Relaxed structures from a DFT study of an adlayer of CO on Si-terminated NiSi2(111)

They can include metastable forms and reference structures, such as a clean host or a free molecule. Learned potentials proposed many of the starting structures, and made any amorphous part.

A slab (C6Ni36O6Si72), relaxed in rev-vdW-DF2 with the first 54 atoms held:
120
Lattice="11.5344 0 0 -5.7672 9.9891 0 0 0 27.5" pbc="T T F"
Si 0 2.22 6
Si 3.845 2.22 6
Si 7.69 2.22 6
Si -1.922 5.55 6
Si 1.922 5.55 6
Si 5.767 5.55 6
Si -3.845 8.879 6
Si 0 8.879 6
Si 3.845 8.879 6
Ni 1.922 1.11 6.785
Ni 5.767 1.11 6.785
Ni 9.612 1.11 6.785
Ni 0 4.44 6.785
Ni 3.845 4.44 6.785
Ni 7.69 4.44 6.785
Ni -1.922 7.769 6.785
Ni 1.922 7.769 6.785
Ni 5.767 7.769 6.785
Si 0 0 7.57
Si 3.845 0 7.57
Si 7.69 0 7.57
Si -1.922 3.33 7.57
Si 1.922 3.33 7.57
Si 5.767 3.33 7.57
Si -3.845 6.659 7.57
Si 0 6.659 7.57
Si 3.845 6.659 7.57
Si 1.922 1.11 9.139
Si 5.767 1.11 9.139
Si 9.612 1.11 9.139
Si 0 4.44 9.139
Si 3.845 4.44 9.139
Si 7.69 4.44 9.139
Si -1.922 7.769 9.139
Si 1.922 7.769 9.139
Si 5.767 7.769 9.139
Ni 0 0 9.924
Ni 3.845 0 9.924
Ni 7.69 0 9.924
Ni -1.922 3.33 9.924
Ni 1.922 3.33 9.924
Ni 5.767 3.33 9.924
Ni -3.845 6.659 9.924
Ni 0 6.659 9.924
Ni 3.845 6.659 9.924
Si 0 2.22 10.709
Si 3.845 2.22 10.709
Si 7.69 2.22 10.709
Si -1.922 5.55 10.709
Si 1.922 5.55 10.709
Si 5.767 5.55 10.709
Si -3.845 8.879 10.709
Si 0 8.879 10.709
Si 3.845 8.879 10.709
Si -1.902 3.327 12.264
Si 1.948 3.295 12.276
Si 5.777 3.296 12.28
Si 0.031 6.639 12.265
Si 3.871 6.635 12.271
Si -3.839 6.66 12.284
Si -1.888 9.937 12.293
Si -5.743 9.973 12.276
Si 1.971 9.967 12.276
Ni 0.009 2.2 13.044
Ni 7.716 2.21 13.037
Ni 1.946 5.526 13.049
Ni -1.904 5.553 13.035
Ni 3.858 2.155 13.071
Ni 5.777 5.516 13.054
Ni 0.074 8.837 13.076
Ni 3.891 8.837 13.097
Ni -3.847 8.879 13.128
Si 5.813 1.077 13.832
Si 9.627 1.091 13.826
Si 0.012 4.433 13.788
Si 3.855 4.391 13.807
Si 7.727 4.432 13.811
Si -1.887 7.757 13.823
Si 1.92 1.117 13.919
Si 1.984 7.717 13.893
Si 5.795 7.707 13.932
Si 3.933 2.106 15.438
Si -0.006 2.285 15.405
Si 7.73 2.288 15.397
Si 1.943 5.545 15.426
Si 5.784 5.455 15.425
Si -1.865 5.552 15.405
Si 0.167 8.791 15.441
Si 3.91 8.911 15.446
Si -3.82 8.922 15.485
Ni 5.865 1.052 16.138
Ni 9.637 1.128 16.142
Ni 3.865 4.318 16.088
Ni 0.022 4.473 16.087
Ni 7.736 4.462 16.116
Ni -1.869 7.799 16.112
Ni 1.91 1.13 16.343
Ni 2.071 7.712 16.327
Ni 5.818 7.696 16.348
Si 1.923 3.37 16.841
Si -3.735 6.622 16.847
Si -0.038 0.113 16.926
Si 3.918 6.495 16.863
Si -1.737 9.928 16.916
Si 7.754 0.122 16.958
Si -1.888 3.347 16.963
Si 5.839 3.285 16.976
Si 0.003 6.627 17.003
C 2.728 0.657 18.128
C 2.087 8.611 18.129
C 5.752 8.616 18.123
C 1.609 3.67 18.629
C 3.961 5.949 18.632
C -3.456 6.512 18.667
O 2.46 0.773 19.274
O 2.173 8.276 19.261
O 5.743 8.333 19.275
O 4.041 5.67 19.747
O 1.447 3.772 19.766
O -3.281 6.415 19.801

A slab (C6Ni36O6Si72), relaxed in rev-vdW-DF2 with the first 54 atoms held:
120
Lattice="11.5344 0 0 -5.7672 9.9891 0 0 0 27.5" pbc="T T F"
Si 0 2.22 6
Si 3.845 2.22 6
Si 7.69 2.22 6
Si -1.922 5.55 6
Si 1.922 5.55 6
Si 5.767 5.55 6
Si -3.845 8.879 6
Si 0 8.879 6
Si 3.845 8.879 6
Ni 1.922 1.11 6.785
Ni 5.767 1.11 6.785
Ni 9.612 1.11 6.785
Ni 0 4.44 6.785
Ni 3.845 4.44 6.785
Ni 7.69 4.44 6.785
Ni -1.922 7.769 6.785
Ni 1.922 7.769 6.785
Ni 5.767 7.769 6.785
Si 0 0 7.57
Si 3.845 0 7.57
Si 7.69 0 7.57
Si -1.922 3.33 7.57
Si 1.922 3.33 7.57
Si 5.767 3.33 7.57
Si -3.845 6.659 7.57
Si 0 6.659 7.57
Si 3.845 6.659 7.57
Si 1.922 1.11 9.139
Si 5.767 1.11 9.139
Si 9.612 1.11 9.139
Si 0 4.44 9.139
Si 3.845 4.44 9.139
Si 7.69 4.44 9.139
Si -1.922 7.769 9.139
Si 1.922 7.769 9.139
Si 5.767 7.769 9.139
Ni 0 0 9.924
Ni 3.845 0 9.924
Ni 7.69 0 9.924
Ni -1.922 3.33 9.924
Ni 1.922 3.33 9.924
Ni 5.767 3.33 9.924
Ni -3.845 6.659 9.924
Ni 0 6.659 9.924
Ni 3.845 6.659 9.924
Si 0 2.22 10.709
Si 3.845 2.22 10.709
Si 7.69 2.22 10.709
Si -1.922 5.55 10.709
Si 1.922 5.55 10.709
Si 5.767 5.55 10.709
Si -3.845 8.879 10.709
Si 0 8.879 10.709
Si 3.845 8.879 10.709
Si -1.897 3.32 12.268
Si 1.947 3.291 12.282
Si 5.774 3.305 12.284
Si 0.035 6.631 12.265
Si 3.864 6.636 12.273
Si -3.821 6.658 12.285
Si -1.872 9.949 12.285
Si -5.744 9.97 12.282
Si 1.953 9.981 12.271
Ni 7.709 2.224 13.044
Ni -1.894 5.541 13.041
Ni 0.012 2.189 13.058
Ni 3.86 2.164 13.092
Ni 1.95 5.52 13.054
Ni 5.783 5.53 13.053
Ni 0.07 8.831 13.082
Ni -3.815 8.891 13.085
Ni 3.858 8.854 13.062
Si 5.814 1.074 13.839
Si 9.618 1.095 13.823
Si 0.021 4.418 13.808
Si 3.866 4.403 13.82
Si 7.729 4.441 13.825
Si -1.882 7.746 13.832
Si 5.793 7.75 13.825
Si 1.923 1.109 13.938
Si 1.98 7.709 13.893
Si -0.006 2.214 15.447
Si 7.722 2.301 15.411
Si -1.834 5.516 15.417
Si 1.951 5.52 15.439
Si 5.803 5.479 15.419
Si 0.176 8.778 15.446
Si 3.858 8.889 15.421
Si 3.934 2.116 15.466
Si -3.742 8.878 15.45
Ni 5.859 1.047 16.142
Ni 9.617 1.108 16.128
Ni 3.892 4.343 16.105
Ni 0.045 4.409 16.11
Ni 7.741 4.484 16.139
Ni -1.831 7.754 16.135
Ni 5.822 7.761 16.107
Ni 2.064 7.679 16.342
Ni 1.915 1.086 16.375
Si 1.954 3.341 16.849
Si 3.985 6.55 16.84
Si -3.767 6.659 16.835
Si 7.748 0.095 16.949
Si -1.725 9.894 16.925
Si 5.733 9.956 16.855
Si -1.894 3.329 16.971
Si 5.849 3.292 16.994
Si 0.019 6.58 17.009
C 2.737 0.603 18.136
C 2.073 8.596 18.136
C 4.2 6.184 18.633
C -3.954 6.897 18.646
C 1.798 3.672 18.652
C 5.369 9.87 18.659
O 2.489 0.724 19.29
O 2.14 8.272 19.274
O 1.729 3.827 19.793
O 4.323 5.994 19.765
O 7.455 7.044 19.787
O 5.193 9.769 19.794

A slab (C6Ni36O6Si72), relaxed in rev-vdW-DF2 with the first 54 atoms held:
120
Lattice="11.5344 0 0 -5.7672 9.9891 0 0 0 27.5" pbc="T T F"
Si 0 2.22 6
Si 3.845 2.22 6
Si 7.69 2.22 6
Si -1.922 5.55 6
Si 1.922 5.55 6
Si 5.767 5.55 6
Si -3.845 8.879 6
Si 0 8.879 6
Si 3.845 8.879 6
Ni 1.922 1.11 6.785
Ni 5.767 1.11 6.785
Ni 9.612 1.11 6.785
Ni 0 4.44 6.785
Ni 3.845 4.44 6.785
Ni 7.69 4.44 6.785
Ni -1.922 7.769 6.785
Ni 1.922 7.769 6.785
Ni 5.767 7.769 6.785
Si 0 0 7.57
Si 3.845 0 7.57
Si 7.69 0 7.57
Si -1.922 3.33 7.57
Si 1.922 3.33 7.57
Si 5.767 3.33 7.57
Si -3.845 6.659 7.57
Si 0 6.659 7.57
Si 3.845 6.659 7.57
Si 1.922 1.11 9.139
Si 5.767 1.11 9.139
Si 9.612 1.11 9.139
Si 0 4.44 9.139
Si 3.845 4.44 9.139
Si 7.69 4.44 9.139
Si -1.922 7.769 9.139
Si 1.922 7.769 9.139
Si 5.767 7.769 9.139
Ni 0 0 9.924
Ni 3.845 0 9.924
Ni 7.69 0 9.924
Ni -1.922 3.33 9.924
Ni 1.922 3.33 9.924
Ni 5.767 3.33 9.924
Ni -3.845 6.659 9.924
Ni 0 6.659 9.924
Ni 3.845 6.659 9.924
Si 0 2.22 10.709
Si 3.845 2.22 10.709
Si 7.69 2.22 10.709
Si -1.922 5.55 10.709
Si 1.922 5.55 10.709
Si 5.767 5.55 10.709
Si -3.845 8.879 10.709
Si 0 8.879 10.709
Si 3.845 8.879 10.709
Si 7.756 0.006 12.272
Si -1.897 3.313 12.273
Si 1.961 3.293 12.288
Si 5.788 3.309 12.278
Si 0.054 6.635 12.272
Si 3.877 6.64 12.284
Si -3.841 6.655 12.278
Si -5.752 9.987 12.284
Si -1.88 9.97 12.279
Ni -1.896 5.535 13.003
Ni -3.849 8.893 13.043
Ni 0.114 8.861 13.031
Ni 0.028 2.213 13.071
Ni 3.886 2.175 13.072
Ni 7.711 2.22 13.073
Ni 1.956 5.514 13.057
Ni 5.789 5.523 13.06
Ni 3.886 8.849 13.116
Si -1.883 7.779 13.657
Si 0.015 4.432 13.84
Si 3.882 4.389 13.848
Si 7.732 4.447 13.843
Si 1.955 1.108 13.924
Si 5.806 1.078 13.886
Si 9.639 1.104 13.852
Si 1.996 7.715 13.921
Si 5.826 7.739 13.906
Si 7.67 2.268 15.446
Si 1.984 5.511 15.44
Si 5.809 5.494 15.447
Si -1.893 5.599 15.354
Si 0.186 8.816 15.367
Si -3.827 8.911 15.446
Si 3.946 2.091 15.498
Si 0.043 2.203 15.465
Si 3.899 8.907 15.487
Ni -1.847 7.852 15.855
Ni 3.9 4.349 16.125
Ni 0 4.495 16.144
Ni 9.644 1.148 16.152
Ni 7.75 4.499 16.166
Ni 5.835 7.728 16.219
Ni 5.846 0.973 16.253
Ni 1.922 1.116 16.309
Ni 1.995 7.663 16.384
Si -1.894 3.357 16.846
Si 1.95 3.35 16.837
Si 3.957 6.557 16.888
Si 7.797 0.093 16.965
Si 5.838 3.3 17.009
Si -3.658 6.72 16.974
Si -0.069 6.672 17
Si 5.749 9.951 17.015
Si -1.389 9.562 17.414
C -1.482 7.698 17.824
C 2.775 0.557 18.01
C 2.004 8.581 18.158
O -2.628 7.084 18.356
C 1.655 3.662 18.625
C -1.831 3.482 18.68
C 4.021 6.129 18.682
O 2.507 0.82 19.143
O 2.049 8.291 19.305
O 1.495 3.881 19.747
O -1.773 3.589 19.827
O 4.068 5.877 19.806

A slab (C6Ni36O6Si72), relaxed in rev-vdW-DF2 with the first 54 atoms held:
120
Lattice="11.5344 0 0 -5.7672 9.9891 0 0 0 27.5" pbc="T T F"
Si 0 2.22 6
Si 3.845 2.22 6
Si 7.69 2.22 6
Si -1.922 5.55 6
Si 1.922 5.55 6
Si 5.767 5.55 6
Si -3.845 8.879 6
Si 0 8.879 6
Si 3.845 8.879 6
Ni 1.922 1.11 6.785
Ni 5.767 1.11 6.785
Ni 9.612 1.11 6.785
Ni 0 4.44 6.785
Ni 3.845 4.44 6.785
Ni 7.69 4.44 6.785
Ni -1.922 7.769 6.785
Ni 1.922 7.769 6.785
Ni 5.767 7.769 6.785
Si 0 0 7.57
Si 3.845 0 7.57
Si 7.69 0 7.57
Si -1.922 3.33 7.57
Si 1.922 3.33 7.57
Si 5.767 3.33 7.57
Si -3.845 6.659 7.57
Si 0 6.659 7.57
Si 3.845 6.659 7.57
Si 1.922 1.11 9.139
Si 5.767 1.11 9.139
Si 9.612 1.11 9.139
Si 0 4.44 9.139
Si 3.845 4.44 9.139
Si 7.69 4.44 9.139
Si -1.922 7.769 9.139
Si 1.922 7.769 9.139
Si 5.767 7.769 9.139
Ni 0 0 9.924
Ni 3.845 0 9.924
Ni 7.69 0 9.924
Ni -1.922 3.33 9.924
Ni 1.922 3.33 9.924
Ni 5.767 3.33 9.924
Ni -3.845 6.659 9.924
Ni 0 6.659 9.924
Ni 3.845 6.659 9.924
Si 0 2.22 10.709
Si 3.845 2.22 10.709
Si 7.69 2.22 10.709
Si -1.922 5.55 10.709
Si 1.922 5.55 10.709
Si 5.767 5.55 10.709
Si -3.845 8.879 10.709
Si 0 8.879 10.709
Si 3.845 8.879 10.709
Si -1.884 3.329 12.278
Si 1.942 3.298 12.28
Si 5.797 3.31 12.259
Si -3.819 6.638 12.273
Si 3.857 6.643 12.268
Si 0.029 6.651 12.277
Si -5.74 9.944 12.294
Si -1.879 9.951 12.291
Si 1.957 9.985 12.273
Ni 0.02 2.175 13.048
Ni 3.885 2.193 13.04
Ni 7.727 2.23 13.037
Ni 1.938 5.53 13.044
Ni 5.778 5.521 13.026
Ni -1.886 5.564 13.095
Ni -3.796 8.838 13.099
Ni 3.852 8.845 13.087
Ni 0.062 8.854 13.093
Si 1.958 1.09 13.835
Si 5.818 1.11 13.814
Si 9.627 1.089 13.84
Si 0.026 4.396 13.822
Si 3.86 4.412 13.798
Si 7.715 4.446 13.823
Si 5.783 7.729 13.842
Si 1.963 7.721 13.933
Si -1.862 7.763 13.955
Si -0.002 2.139 15.436
Si 3.908 2.19 15.412
Si 7.737 2.317 15.402
Si 1.941 5.511 15.421
Si 5.748 5.462 15.377
Si -1.909 5.534 15.473
Si -3.86 8.799 15.472
Si 0.106 8.896 15.461
Si 3.859 8.904 15.466
Ni 1.964 1.047 16.122
Ni 5.842 1.127 16.108
Ni 9.618 1.108 16.149
Ni 0.028 4.371 16.103
Ni 3.835 4.377 16.096
Ni 7.708 4.488 16.146
Ni 5.743 7.713 16.141
Ni 1.966 7.692 16.367
Ni -1.809 7.791 16.37
Si 3.907 0.054 16.846
Si 1.937 3.258 16.828
Si 7.728 0.141 16.925
Si 0.048 6.546 16.895
Si 3.91 6.564 16.884
Si 7.586 6.607 16.931
Si -1.915 3.314 16.981
Si 5.801 3.335 16.979
Si 5.781 9.96 17.005
C -2.688 7.358 18.146
C 1.926 8.665 18.136
C 4.12 0.431 18.634
C 2.104 3.316 18.652
C 0.149 6.005 18.657
C 3.913 6.181 18.685
O -2.476 7.562 19.295
O 1.883 8.379 19.287
O 4.245 0.636 19.762
O 2.207 3.347 19.805
O 0.203 5.741 19.778
O 3.897 5.955 19.817

A slab (C9Ni36O9Si72), relaxed in rev-vdW-DF2 with the first 54 atoms held:
126
Lattice="11.5344 0 0 -5.7672 9.9891 0 0 0 27.5" pbc="T T F"
Si 0 2.22 6
Si 3.845 2.22 6
Si 7.69 2.22 6
Si -1.922 5.55 6
Si 1.922 5.55 6
Si 5.767 5.55 6
Si -3.845 8.879 6
Si 0 8.879 6
Si 3.845 8.879 6
Ni 1.922 1.11 6.785
Ni 5.767 1.11 6.785
Ni 9.612 1.11 6.785
Ni 0 4.44 6.785
Ni 3.845 4.44 6.785
Ni 7.69 4.44 6.785
Ni -1.922 7.769 6.785
Ni 1.922 7.769 6.785
Ni 5.767 7.769 6.785
Si 0 0 7.57
Si 3.845 0 7.57
Si 7.69 0 7.57
Si -1.922 3.33 7.57
Si 1.922 3.33 7.57
Si 5.767 3.33 7.57
Si -3.845 6.659 7.57
Si 0 6.659 7.57
Si 3.845 6.659 7.57
Si 1.922 1.11 9.139
Si 5.767 1.11 9.139
Si 9.612 1.11 9.139
Si 0 4.44 9.139
Si 3.845 4.44 9.139
Si 7.69 4.44 9.139
Si -1.922 7.769 9.139
Si 1.922 7.769 9.139
Si 5.767 7.769 9.139
Ni 0 0 9.924
Ni 3.845 0 9.924
Ni 7.69 0 9.924
Ni -1.922 3.33 9.924
Ni 1.922 3.33 9.924
Ni 5.767 3.33 9.924
Ni -3.845 6.659 9.924
Ni 0 6.659 9.924
Ni 3.845 6.659 9.924
Si 0 2.22 10.709
Si 3.845 2.22 10.709
Si 7.69 2.22 10.709
Si -1.922 5.55 10.709
Si 1.922 5.55 10.709
Si 5.767 5.55 10.709
Si -3.845 8.879 10.709
Si 0 8.879 10.709
Si 3.845 8.879 10.709
Si -1.892 3.31 12.273
Si 1.931 3.296 12.288
Si 5.792 3.336 12.287
Si -3.83 6.65 12.273
Si 0.036 6.65 12.275
Si 3.847 6.657 12.288
Si 5.777 9.946 12.279
Si -1.872 9.974 12.282
Si 1.989 9.982 12.281
Ni 3.874 2.209 13.038
Ni 7.723 2.222 13.025
Ni 1.926 5.518 13.046
Ni -3.813 8.868 13.026
Ni 0.003 2.163 13.063
Ni -1.897 5.539 13.06
Ni 5.774 5.568 13.076
Ni 0.084 8.872 13.064
Ni 3.873 8.854 13.199
Si -1.872 7.774 13.744
Si 1.955 1.089 13.822
Si 5.808 1.11 13.816
Si 0.01 4.391 13.818
Si 3.859 4.429 13.828
Si 7.703 4.441 13.811
Si 9.611 1.099 13.922
Si 1.956 7.714 13.922
Si 5.825 7.773 13.92
Si 0.021 2.107 15.426
Si 3.883 2.201 15.415
Si 7.752 2.272 15.394
Si 1.88 5.493 15.422
Si -1.882 5.584 15.404
Si 5.751 5.574 15.438
Si -3.771 8.811 15.389
Si 0.149 8.89 15.43
Si 3.886 8.834 15.563
Ni -1.791 7.845 16.004
Ni 1.989 1.073 16.135
Ni 5.832 1.156 16.127
Ni -0.015 4.334 16.114
Ni 3.841 4.391 16.134
Ni 7.696 4.494 16.107
Ni 9.605 1.098 16.382
Ni 1.936 7.653 16.393
Ni 5.891 7.749 16.385
Si 3.926 0.004 16.823
Si 1.928 3.287 16.884
Si -1.934 3.374 16.884
Si 5.804 3.355 16.871
Si -3.614 6.653 16.945
Si 7.645 0.075 16.964
Si -0.088 6.54 16.952
Si 3.835 6.504 16.95
Si -5.573 9.961 16.967
C 10.419 0.682 18.17
C 5.155 7.237 18.161
C 1.887 8.548 18.169
C 4.134 0.213 18.641
C -2.603 7.006 18.613
C 2.076 3.144 18.715
C 5.599 3.417 18.697
C 9.183 3.627 18.672
C -1.021 6.571 18.703
O 10.138 0.797 19.313
O 5.41 7.357 19.305
O 1.931 8.258 19.311
O -3.077 7.598 19.552
O 4.245 0.339 19.782
O 5.522 3.404 19.849
O 8.893 3.653 19.787
O -0.523 6.433 19.786
O 2.19 3.067 19.861

A slab (C9Ni36O9Si72), relaxed in rev-vdW-DF2 with the first 54 atoms held:
126
Lattice="11.5344 0 0 -5.7672 9.9891 0 0 0 27.5" pbc="T T F"
Si 0 2.22 6
Si 3.845 2.22 6
Si 7.69 2.22 6
Si -1.922 5.55 6
Si 1.922 5.55 6
Si 5.767 5.55 6
Si -3.845 8.879 6
Si 0 8.879 6
Si 3.845 8.879 6
Ni 1.922 1.11 6.785
Ni 5.767 1.11 6.785
Ni 9.612 1.11 6.785
Ni 0 4.44 6.785
Ni 3.845 4.44 6.785
Ni 7.69 4.44 6.785
Ni -1.922 7.769 6.785
Ni 1.922 7.769 6.785
Ni 5.767 7.769 6.785
Si 0 0 7.57
Si 3.845 0 7.57
Si 7.69 0 7.57
Si -1.922 3.33 7.57
Si 1.922 3.33 7.57
Si 5.767 3.33 7.57
Si -3.845 6.659 7.57
Si 0 6.659 7.57
Si 3.845 6.659 7.57
Si 1.922 1.11 9.139
Si 5.767 1.11 9.139
Si 9.612 1.11 9.139
Si 0 4.44 9.139
Si 3.845 4.44 9.139
Si 7.69 4.44 9.139
Si -1.922 7.769 9.139
Si 1.922 7.769 9.139
Si 5.767 7.769 9.139
Ni 0 0 9.924
Ni 3.845 0 9.924
Ni 7.69 0 9.924
Ni -1.922 3.33 9.924
Ni 1.922 3.33 9.924
Ni 5.767 3.33 9.924
Ni -3.845 6.659 9.924
Ni 0 6.659 9.924
Ni 3.845 6.659 9.924
Si 0 2.22 10.709
Si 3.845 2.22 10.709
Si 7.69 2.22 10.709
Si -1.922 5.55 10.709
Si 1.922 5.55 10.709
Si 5.767 5.55 10.709
Si -3.845 8.879 10.709
Si 0 8.879 10.709
Si 3.845 8.879 10.709
Si -1.903 3.315 12.273
Si 1.929 3.287 12.286
Si 5.778 3.329 12.288
Si 0.038 6.644 12.269
Si -3.839 6.672 12.279
Si 3.853 6.654 12.286
Si -1.867 9.972 12.274
Si 1.995 9.983 12.275
Si 5.78 9.961 12.279
Ni 7.71 2.222 13.018
Ni 1.933 5.511 13.046
Ni -1.91 5.551 13.041
Ni 0.097 8.863 13.048
Ni -0.006 2.176 13.07
Ni 3.86 2.189 13.063
Ni 5.772 5.563 13.067
Ni -3.812 8.904 13.066
Ni 3.88 8.855 13.184
Si -1.871 7.78 13.731
Si 5.809 1.099 13.82
Si -0.002 4.408 13.792
Si 3.861 4.418 13.831
Si 7.704 4.44 13.802
Si 1.932 1.113 13.892
Si 9.6 1.103 13.909
Si 1.973 7.706 13.901
Si 5.833 7.773 13.916
Si 0.009 2.13 15.443
Si 3.889 2.137 15.426
Si 7.741 2.266 15.388
Si 1.89 5.474 15.415
Si -1.895 5.597 15.381
Si 5.758 5.561 15.421
Si -3.715 8.867 15.426
Si 0.208 8.856 15.396
Si 3.891 8.822 15.536
Ni -1.764 7.85 15.99
Ni 5.847 1.13 16.141
Ni -0.044 4.361 16.08
Ni 3.855 4.356 16.135
Ni 7.694 4.488 16.099
Ni 1.958 1.124 16.339
Ni 9.574 1.097 16.364
Ni 1.989 7.623 16.372
Ni 5.931 7.739 16.351
Si 5.811 3.332 16.875
Si -1.948 3.373 16.867
Si 1.917 3.361 16.897
Si 3.876 6.477 16.939
Si -3.588 6.649 16.934
Si -0.064 6.562 16.922
Si -5.669 9.944 16.89
Si -1.712 9.934 16.903
Si 7.646 0.049 16.989
C 2.757 0.642 18.123
C 5.196 7.232 18.136
C 10.409 0.654 18.162
C 1.941 8.503 18.166
C -2.57 6.945 18.617
C 5.772 3.429 18.711
C 1.55 3.625 18.692
C 9.266 3.588 18.674
C -0.97 6.525 18.684
O 2.482 0.773 19.264
O 10.157 0.773 19.309
O 5.449 7.363 19.28
O 2.009 8.193 19.302
O -3.033 7.503 19.576
O 9.049 3.634 19.805
O 1.302 3.798 19.802
O -0.468 6.347 19.758
O 5.811 3.472 19.864

A slab (C9Ni36O9Si72), relaxed in rev-vdW-DF2 with the first 54 atoms held:
126
Lattice="11.5344 0 0 -5.7672 9.9891 0 0 0 27.5" pbc="T T F"
Si 0 2.22 6
Si 3.845 2.22 6
Si 7.69 2.22 6
Si -1.922 5.55 6
Si 1.922 5.55 6
Si 5.767 5.55 6
Si -3.845 8.879 6
Si 0 8.879 6
Si 3.845 8.879 6
Ni 1.922 1.11 6.785
Ni 5.767 1.11 6.785
Ni 9.612 1.11 6.785
Ni 0 4.44 6.785
Ni 3.845 4.44 6.785
Ni 7.69 4.44 6.785
Ni -1.922 7.769 6.785
Ni 1.922 7.769 6.785
Ni 5.767 7.769 6.785
Si 0 0 7.57
Si 3.845 0 7.57
Si 7.69 0 7.57
Si -1.922 3.33 7.57
Si 1.922 3.33 7.57
Si 5.767 3.33 7.57
Si -3.845 6.659 7.57
Si 0 6.659 7.57
Si 3.845 6.659 7.57
Si 1.922 1.11 9.139
Si 5.767 1.11 9.139
Si 9.612 1.11 9.139
Si 0 4.44 9.139
Si 3.845 4.44 9.139
Si 7.69 4.44 9.139
Si -1.922 7.769 9.139
Si 1.922 7.769 9.139
Si 5.767 7.769 9.139
Ni 0 0 9.924
Ni 3.845 0 9.924
Ni 7.69 0 9.924
Ni -1.922 3.33 9.924
Ni 1.922 3.33 9.924
Ni 5.767 3.33 9.924
Ni -3.845 6.659 9.924
Ni 0 6.659 9.924
Ni 3.845 6.659 9.924
Si 0 2.22 10.709
Si 3.845 2.22 10.709
Si 7.69 2.22 10.709
Si -1.922 5.55 10.709
Si 1.922 5.55 10.709
Si 5.767 5.55 10.709
Si -3.845 8.879 10.709
Si 0 8.879 10.709
Si 3.845 8.879 10.709
Si -1.902 3.325 12.276
Si 1.945 3.296 12.272
Si 5.775 3.3 12.278
Si 0.039 6.637 12.275
Si 3.885 6.644 12.276
Si -3.828 6.679 12.285
Si -1.906 9.932 12.291
Si -5.757 9.977 12.285
Si 1.96 9.961 12.284
Ni 0.014 2.215 13.047
Ni 7.709 2.206 13.02
Ni 5.807 5.535 13.035
Ni -1.904 5.551 13.025
Ni 3.845 2.148 13.052
Ni 1.967 5.524 13.065
Ni 0.053 8.839 13.068
Ni 3.869 8.84 13.125
Ni -3.861 8.886 13.152
Si 3.892 4.387 13.743
Si 5.794 1.083 13.815
Si 9.633 1.098 13.829
Si 0.018 4.441 13.796
Si 7.722 4.43 13.804
Si -1.907 7.765 13.837
Si 1.912 1.12 13.92
Si 1.956 7.719 13.9
Si 5.782 7.724 13.938
Si 3.843 2.089 15.425
Si 7.71 2.24 15.366
Si 0.027 2.28 15.425
Si 2.03 5.486 15.419
Si 5.806 5.547 15.417
Si -1.896 5.582 15.388
Si 0.116 8.839 15.425
Si 3.862 8.886 15.478
Si -3.871 8.964 15.522
Ni 3.976 4.293 15.997
Ni 5.825 1.054 16.132
Ni 9.612 1.134 16.143
Ni 7.75 4.445 16.112
Ni 0.019 4.489 16.089
Ni -1.921 7.811 16.138
Ni 1.981 7.686 16.327
Ni 1.882 1.198 16.414
Ni 5.747 7.702 16.387
Si 5.842 3.27 16.819
Si -1.877 3.35 16.873
Si 3.843 6.423 16.949
Si -3.782 6.634 16.866
Si -0.027 6.646 16.86
Si -0.066 0.129 16.971
Si 7.729 0.124 16.985
Si 1.976 3.481 16.959
Si -1.782 9.952 16.965
C 2.065 8.553 18.119
C 2.68 0.769 18.171
C 5.692 8.583 18.152
C 6.085 3.189 18.64
C 3.604 5.436 18.642
C -1.827 3.433 18.708
C 2.408 4.311 18.709
C -3.642 6.313 18.678
C -0.272 6.481 18.676
O 2.439 0.889 19.32
O 2.17 8.238 19.255
O 5.695 8.317 19.303
O 4.341 5.539 19.591
O 6.244 3.163 19.782
O 1.965 3.997 19.779
O 7.995 6.1 19.806
O -0.419 6.363 19.814
O -1.816 3.518 19.86
